Relaxed structures: Fm-3m Ir(111) on Pm-3n V3Ge(100)

10 cells of Ir(111) on 3 of V3Ge(100), with [1-21] along [010]; the film is strained by +4.7% and +0.8% in the plane and −1.2% along its normal. The learned potential PET-MAD placed the film on the substrate, for up to three pairs of terminations. DFT then relaxed up to 6 Å on each side of the interface, with the rest of the substrate held and the rest of the film rigid, and the same atoms of each slab alone.

The interface (Ge15Ir60V45), relaxed in r2SCAN+rVV10:
120
Lattice="4.7298 0 0 0 14.1894 0 0 0 38.4" pbc="T T F"
V 4.724 2.364 7.566
V 4.724 7.093 7.566
V 4.724 11.823 7.566
Ge 4.727 -0.001 8.508
Ge 4.727 4.729 8.508
Ge 4.727 9.459 8.508
V 2.363 1.23 8.725
V 2.363 3.496 8.713
V 2.363 5.96 8.725
V 2.363 8.226 8.713
V 2.363 10.689 8.725
V 2.363 12.956 8.713
V 0.002 2.365 9.691
V 0.002 7.095 9.691
V 0.002 11.825 9.691
V 1.189 0.002 10.97
V 3.545 0.002 10.97
Ge 2.367 2.367 11.044
V 1.189 4.732 10.97
V 3.545 4.732 10.97
Ge 2.367 7.097 11.044
V 1.189 9.461 10.97
V 3.545 9.462 10.97
Ge 2.367 11.827 11.044
V 0.003 2.365 12.168
V 0.003 7.095 12.168
V 0.003 11.825 12.168
V 2.37 1.178 13.339
V 2.344 3.549 13.334
Ge 4.708 4.731 13.326
V 2.343 5.914 13.335
V 2.371 8.284 13.338
Ge 0.009 9.467 13.337
Ge 0.008 14.184 13.337
V 2.376 10.647 13.351
V 2.375 13.004 13.351
V 4.709 2.362 14.532
V 4.71 7.1 14.532
V 0.018 11.826 14.565
Ge 2.337 2.363 15.639
Ge 2.337 7.099 15.639
V 3.562 0.011 15.708
V 1.121 4.731 15.709
V 3.456 4.731 15.653
V 1.225 9.473 15.688
V 3.563 9.452 15.708
Ge 2.396 11.826 15.67
V 1.224 14.179 15.688
V 4.672 2.384 17.026
V 4.674 7.079 17.026
V 0.104 11.826 17.127
Ge 0.071 0.049 17.948
V 2.422 1.217 17.943
V 2.174 3.565 17.9
V 2.174 5.897 17.9
V 2.425 8.246 17.942
Ge 0.074 9.413 17.949
Ge 4.521 4.732 17.962
V 2.445 10.638 17.954
V 2.443 13.014 17.955
Ir 3.551 3.203 19.932
Ir 3.551 6.268 19.931
Ir 3.55 11.829 19.938
Ir 1.145 1.949 19.952
Ir 1.163 4.735 20.049
Ir 1.145 7.52 19.952
Ir 1.113 10.439 20.031
Ir 1.113 13.222 20.032
Ir 3.511 0.43 20.064
Ir 3.511 9.04 20.064
Ir 0.412 0.507 22.225
Ir 2.752 1.922 22.188
Ir 0.397 3.318 22.236
Ir 2.787 4.735 22.174
Ir 0.397 6.152 22.236
Ir 2.752 7.548 22.187
Ir 0.412 8.964 22.224
Ir 2.739 10.435 22.201
Ir 0.405 11.83 22.236
Ir 2.74 13.225 22.201
Ir 1.996 0.473 24.379
Ir 4.349 1.894 24.381
Ir 1.995 3.326 24.377
Ir 4.359 4.735 24.383
Ir 1.995 6.144 24.377
Ir 4.349 7.576 24.381
Ir 1.996 8.997 24.379
Ir 4.347 10.399 24.378
Ir 1.992 11.83 24.392
Ir 4.347 13.26 24.378
Ir 3.576 0.479 26.571
Ir 1.211 1.897 26.571
Ir 3.576 3.316 26.571
Ir 1.211 4.735 26.571
Ir 3.576 6.154 26.571
Ir 1.211 7.573 26.571
Ir 3.576 8.992 26.571
Ir 1.211 10.411 26.571
Ir 3.576 11.83 26.571
Ir 1.211 13.249 26.571
Ir 0.44 0.478 28.749
Ir 2.805 1.897 28.749
Ir 0.44 3.316 28.749
Ir 2.805 4.735 28.749
Ir 0.44 6.154 28.749
Ir 2.805 7.573 28.749
Ir 0.44 8.992 28.749
Ir 2.805 10.411 28.749
Ir 0.44 11.83 28.749
Ir 2.805 13.249 28.749
Ir 2.034 0.476 30.869
Ir 4.399 1.895 30.869
Ir 2.034 3.314 30.869
Ir 4.399 4.733 30.869
Ir 2.034 6.152 30.869
Ir 4.399 7.571 30.869
Ir 2.034 8.989 30.869
Ir 4.399 10.408 30.869
Ir 2.034 11.827 30.869
Ir 4.399 13.246 30.869

The strained slab of Fm-3m Ir(111) alone (Ir60), relaxed in r2SCAN+rVV10:
60
Lattice="4.7298 0 0 0 14.1894 0 0 0 24" pbc="T T F"
Ir 3.486 0.48 6.615
Ir 1.121 1.898 6.615
Ir 3.486 3.316 6.615
Ir 1.121 4.736 6.615
Ir 3.486 6.155 6.615
Ir 1.121 7.574 6.615
Ir 3.486 8.992 6.615
Ir 1.121 10.412 6.615
Ir 3.486 11.83 6.615
Ir 1.121 13.248 6.615
Ir 0.362 0.479 8.74
Ir 2.727 1.898 8.74
Ir 0.362 3.317 8.74
Ir 2.727 4.736 8.74
Ir 0.362 6.155 8.74
Ir 2.727 7.573 8.74
Ir 0.362 8.993 8.74
Ir 2.727 10.411 8.74
Ir 0.362 11.83 8.74
Ir 2.727 13.25 8.74
Ir 1.957 0.479 10.912
Ir 4.322 1.898 10.912
Ir 1.957 3.317 10.912
Ir 4.322 4.736 10.912
Ir 1.957 6.154 10.912
Ir 4.322 7.574 10.912
Ir 1.957 8.992 10.912
Ir 4.322 10.411 10.912
Ir 1.957 11.83 10.912
Ir 4.322 13.249 10.912
Ir 3.539 0.479 13.107
Ir 1.174 1.898 13.107
Ir 3.539 3.317 13.107
Ir 1.174 4.736 13.107
Ir 3.539 6.155 13.107
Ir 1.174 7.574 13.107
Ir 3.539 8.993 13.107
Ir 1.174 10.412 13.107
Ir 3.539 11.831 13.107
Ir 1.174 13.25 13.107
Ir 0.403 0.479 15.285
Ir 2.768 1.898 15.285
Ir 0.403 3.317 15.285
Ir 2.768 4.736 15.285
Ir 0.403 6.154 15.285
Ir 2.768 7.573 15.285
Ir 0.403 8.992 15.285
Ir 2.768 10.411 15.285
Ir 0.403 11.83 15.285
Ir 2.768 13.249 15.285
Ir 1.996 0.477 17.405
Ir 4.361 1.895 17.405
Ir 1.996 3.314 17.405
Ir 4.361 4.733 17.405
Ir 1.996 6.152 17.405
Ir 4.361 7.571 17.405
Ir 1.996 8.99 17.405
Ir 4.361 10.409 17.405
Ir 1.996 11.828 17.405
Ir 4.361 13.247 17.405

The interface (Ge15Ir60V45), relaxed in r2SCAN+rVV10:
120
Lattice="4.7298 0 0 0 14.1894 0 0 0 35.84" pbc="T T F"
Ge 2.359 2.367 6.537
Ge 2.359 7.096 6.537
Ge 2.359 11.826 6.537
V 1.033 -0.001 6.605
V 3.694 -0.001 6.604
V 1.033 4.729 6.605
V 3.694 4.729 6.604
V 1.033 9.459 6.605
V 3.694 9.459 6.604
V 4.727 2.367 7.574
V 4.727 7.096 7.574
V 4.727 11.826 7.574
Ge 4.727 0 8.937
V 2.361 1.178 8.869
V 2.363 3.553 8.868
Ge 4.727 4.73 8.937
V 2.361 5.908 8.869
V 2.363 8.282 8.868
Ge 4.727 9.459 8.937
V 2.361 10.638 8.869
V 2.363 13.012 8.868
V 0 2.365 10.023
V 0 7.095 10.023
V 0 11.825 10.023
V 1.182 0 11.22
V 3.547 0 11.22
Ge 2.365 2.365 11.22
V 1.182 4.73 11.22
V 3.547 4.73 11.22
Ge 2.365 7.095 11.22
V 1.182 9.46 11.22
V 3.547 9.46 11.22
Ge 2.365 11.825 11.22
V 4.721 2.384 12.415
V 0.007 7.072 12.424
V 0 11.826 12.38
V 2.382 10.619 13.518
V 2.34 13.039 13.511
Ge 4.694 0.034 13.578
V 2.326 1.214 13.584
V 2.372 3.561 13.578
Ge 0.019 4.74 13.634
V 2.392 5.918 13.623
V 2.399 8.231 13.594
Ge 0.026 9.432 13.558
V 4.727 11.831 14.71
V 4.676 2.387 14.861
V 0.082 7.081 14.926
Ge 2.384 11.869 15.716
Ge 2.309 2.424 15.843
V 3.451 0.053 15.948
Ge 2.455 7.101 15.933
V 1.231 9.421 15.891
V 3.632 9.42 15.903
V 1.069 14.179 15.949
V 3.62 4.718 16.053
V 1.232 4.765 16.05
V 0.068 11.859 17.024
V 4.598 2.389 17.307
V 0.155 7.07 17.421
Ir 2.425 10.724 17.877
Ir 1.97 1.177 17.996
Ir 2.615 5.93 18.207
Ir 0.06 9.511 18.179
Ir 4.37 0.105 18.36
Ir 0.188 4.685 18.391
Ir 2.33 8.335 18.448
Ir 2.642 3.476 18.467
Ir 1.86 12.995 18.611
Ir 4.313 11.821 19.332
Ir 3.456 1.876 20.497
Ir 3.391 9.813 20.509
Ir 1.068 0.539 20.622
Ir 1.051 3.237 20.622
Ir 1.067 5.983 20.624
Ir 3.457 7.248 20.579
Ir 3.422 4.614 20.659
Ir 1.046 8.726 20.695
Ir 1.535 11.495 20.761
Ir 3.351 13.492 20.793
Ir 0.281 1.845 22.821
Ir 2.666 3.219 22.823
Ir 0.294 4.628 22.835
Ir 2.648 6.039 22.835
Ir 0.285 7.42 22.828
Ir 0.255 10.323 22.772
Ir 0.329 13.136 22.792
Ir 2.616 0.476 22.894
Ir 2.674 8.843 22.856
Ir 2.709 11.832 22.931
Ir 4.252 0.396 25.025
Ir 1.887 1.815 25.025
Ir 4.252 3.234 25.025
Ir 1.887 4.653 25.025
Ir 4.252 6.072 25.025
Ir 1.887 7.491 25.025
Ir 4.252 8.909 25.025
Ir 1.887 10.329 25.025
Ir 4.252 11.747 25.025
Ir 1.887 13.166 25.025
Ir 1.116 0.395 27.203
Ir 3.481 1.814 27.203
Ir 1.116 3.233 27.203
Ir 3.481 4.652 27.203
Ir 1.116 6.071 27.203
Ir 3.481 7.49 27.203
Ir 1.116 8.909 27.203
Ir 3.481 10.328 27.203
Ir 1.116 11.747 27.203
Ir 3.481 13.166 27.203
Ir 2.71 0.393 29.323
Ir 0.345 1.812 29.323
Ir 2.71 3.231 29.323
Ir 0.345 4.65 29.323
Ir 2.71 6.069 29.323
Ir 0.345 7.488 29.323
Ir 2.71 8.907 29.323
Ir 0.345 10.326 29.323
Ir 2.71 11.745 29.323
Ir 0.345 13.164 29.323
